Relaxed crystal structures

FeVSiO4 (C2/c), relaxed in r2SCAN+U:
{"group": "C2/c", "cell": {"a": 8.15, "b": 8.281, "c": 5.773, "beta": 134.08}, "sites": [["Fe", "4c", 0.25, 0.25, 0], ["V", "4a", 0, 0, 0], ["Si", "4e", 0, 0.3738, 0.25], ["O", "8f", 0.0048, 0.2577, 0.0222], ["O", "8f", 0.2304, 0.4878, 0.4832]]}

Fe3SiO5 (C2/m), relaxed in r2SCAN+U:
{"group": "C2/m", "cell": {"a": 22.098, "b": 2.97, "c": 5.818, "beta": 97.09}, "sites": [["Si", "4i", 0.0534, 0, 0.2749], ["Fe", "4i", 0.0899, 0.5, 0.7921], ["Fe", "4i", 0.1966, 0, 0.101], ["Fe", "4i", 0.1966, 0, 0.5871], ["O", "4i", 0.0144, 0.5, 0.2568], ["O", "4i", 0.0904, 0, 0.0527], ["O", "4i", 0.0905, 0, 0.5318], ["O", "4i", 0.2048, 0.5, 0.3429], ["O", "4i", 0.1876, 0.5, 0.8425]]}

Mn2FeSiO5 (P-1), relaxed in r2SCAN+U:
{"group": "P-1", "cell": {"a": 2.965, "b": 5.958, "c": 11.398, "alpha": 83, "beta": 83.14, "gamma": 89.86}, "sites": [["Mn", "2i", 0.1913, 0.0968, 0.1293], ["Mn", "2i", 0.2015, 0.5915, 0.1063], ["Fe", "2i", 0.4177, 0.2162, 0.6736], ["Si", "2i", 0.0552, 0.2738, 0.3995], ["O", "2i", 0.0867, 0.5217, 0.3256], ["O", "2i", 0.0883, 0.0559, 0.3283], ["O", "2i", 0.2902, 0.6623, 0.9136], ["O", "2i", 0.3135, 0.1632, 0.8542], ["O", "2i", 0.4807, 0.744, 0.5223]]}
